Relaxed structures: Ge/Si0.03125Ge0.96875 on Si0.3125Ge0.6875(110)

Each layer is strained to the substrate's lattice, and an alloy is one quasirandom cell.

Bulk Si0.03125Ge0.96875, strained in its (110) plane (Si0.03125Ge0.96875), relaxed in r2SCAN+rVV10:
{"group": "Pmm2", "cell": {"a": 7.894, "b": 8.021, "c": 11.164}, "sites": [["Ge", "1a", 0, 0, 0.4994], ["Ge", "1a", 0, 0, 0.9994], ["Ge", "1b", 0, 0.5, 0.4994], ["Ge", "1c", 0.5, 0, 0.4996], ["Ge", "1c", 0.5, 0, 0.9994], ["Ge", "1d", 0.5, 0.5, 0.4994], ["Ge", "1d", 0.5, 0.5, 0.9995], ["Ge", "2e", 0.2494, 0, 0.6261], ["Ge", "2e", 0.2499, 0, 0.1255], ["Ge", "2f", 0.2466, 0.5, 0.1236], ["Ge", "2f", 0.25, 0.5, 0.6255], ["Ge", "2g", 0, 0.25, 0.3755], ["Ge", "2g", 0, 0.2535, 0.8776], ["Ge", "2h", 0.5, 0.2501, 0.8755], ["Ge", "2h", 0.5, 0.2504, 0.375], ["Ge", "4i", 0.2493, 0.2505, 0.75], ["Ge", "4i", 0.2495, 0.2505, 0.2489], ["Si", "1b", 0, 0.5, 0.9997]]}

A superlattice of the two layers (126 Ge and 2 Si atoms), relaxed in r2SCAN:
128
Lattice="7.8941 0 0 0 11.164 0 0 0 32.1143" pbc="T T T"
Ge 0 0.006 1.003
Ge 3.947 0.007 1.008
Ge 1.973 4.18 1.008
Ge 5.921 4.18 1.008
Ge 0 5.589 1.009
Ge 3.947 5.588 1.008
Ge 1.974 9.761 1.007
Ge 5.92 9.761 1.007
Ge 0 1.388 3.014
Ge 3.947 1.388 3.017
Ge 1.974 2.797 3.016
Ge 5.921 2.797 3.016
Ge 0 6.971 3.017
Ge 3.947 6.971 3.016
Ge 1.974 8.38 3.017
Ge 5.921 8.38 3.017
Ge 0 0.007 5.025
Ge 3.947 0.007 5.025
Ge 1.973 4.179 5.025
Ge 5.921 4.179 5.025
Ge 0 5.589 5.025
Ge 3.947 5.588 5.025
Ge 1.974 9.762 5.025
Ge 5.921 9.762 5.025
Ge 0 1.388 7.037
Ge 3.947 1.388 7.034
Ge 1.973 2.797 7.034
Ge 5.921 2.797 7.034
Ge 0 6.971 7.033
Ge 3.947 6.971 7.034
Ge 1.973 8.38 7.034
Ge 5.921 8.38 7.034
Ge 0 0.007 9.049
Ge 3.947 0.006 9.043
Ge 1.973 4.179 9.043
Ge 5.921 4.179 9.043
Ge 0 5.588 9.041
Ge 3.947 5.588 9.043
Ge 1.974 9.761 9.044
Ge 5.92 9.761 9.044
Ge 0 6.969 11.05
Ge 0 1.39 11.061
Ge 3.947 1.389 11.051
Ge 1.974 2.799 11.053
Ge 5.92 2.799 11.053
Ge 3.947 6.967 11.055
Ge 1.974 8.378 11.051
Ge 5.92 8.378 11.051
Ge 0 0.007 13.072
Ge 3.947 0.007 13.058
Ge 1.971 4.177 13.065
Ge 5.923 4.177 13.065
Ge 0 5.588 13.059
Ge 3.947 5.589 13.069
Ge 1.973 9.762 13.058
Ge 5.921 9.762 13.058
Ge 0 1.364 15.104
Ge 3.947 1.389 15.066
Ge 1.968 2.789 15.072
Ge 5.926 2.789 15.072
Ge 0 6.973 15.064
Ge 3.947 6.982 15.074
Ge 1.969 8.388 15.071
Ge 5.926 8.388 15.071
Si 0 0.005 17.078
Ge 3.947 0.005 17.072
Ge 1.974 4.181 17.072
Ge 5.921 4.181 17.072
Ge 0 5.589 17.07
Ge 3.947 5.589 17.072
Ge 1.945 9.786 17.073
Ge 5.949 9.786 17.073
Ge 0 1.367 19.052
Ge 3.947 1.391 19.076
Ge 1.968 2.792 19.073
Ge 5.926 2.792 19.073
Ge 0 6.971 19.076
Ge 3.947 6.977 19.074
Ge 1.97 8.385 19.073
Ge 5.925 8.385 19.073
Ge 0 0.007 21.083
Ge 3.947 0.007 21.082
Ge 1.969 4.174 21.083
Ge 5.925 4.174 21.083
Ge 0 5.589 21.083
Ge 3.947 5.587 21.083
Ge 1.973 9.762 21.083
Ge 5.921 9.762 21.083
Ge 0 1.366 23.115
Ge 3.947 1.39 23.089
Ge 1.968 2.791 23.092
Ge 5.926 2.791 23.092
Ge 0 6.972 23.089
Ge 3.947 6.978 23.092
Ge 1.97 8.385 23.093
Ge 5.924 8.385 23.093
Si 0 0.004 25.089
Ge 3.947 0.006 25.094
Ge 1.974 4.181 25.094
Ge 5.92 4.181 25.094
Ge 0 5.589 25.095
Ge 3.947 5.589 25.094
Ge 1.946 9.785 25.093
Ge 5.948 9.785 25.093
Ge 0 1.364 27.063
Ge 3.947 1.39 27.1
Ge 1.967 2.79 27.095
Ge 5.927 2.79 27.095
Ge 0 6.973 27.101
Ge 3.947 6.981 27.093
Ge 1.969 8.387 27.096
Ge 5.925 8.387 27.096
Ge 0 0.007 29.096
Ge 3.947 0.007 29.107
Ge 1.971 4.177 29.101
Ge 5.923 4.177 29.101
Ge 0 5.589 29.107
Ge 3.947 5.587 29.097
Ge 1.973 9.762 29.108
Ge 5.921 9.762 29.108
Ge 0 1.39 31.106
Ge 3.947 1.389 31.114
Ge 1.974 2.799 31.113
Ge 5.92 2.799 31.113
Ge 0 6.97 31.116
Ge 3.947 6.967 31.11
Ge 1.974 8.378 31.114
Ge 5.92 8.378 31.114
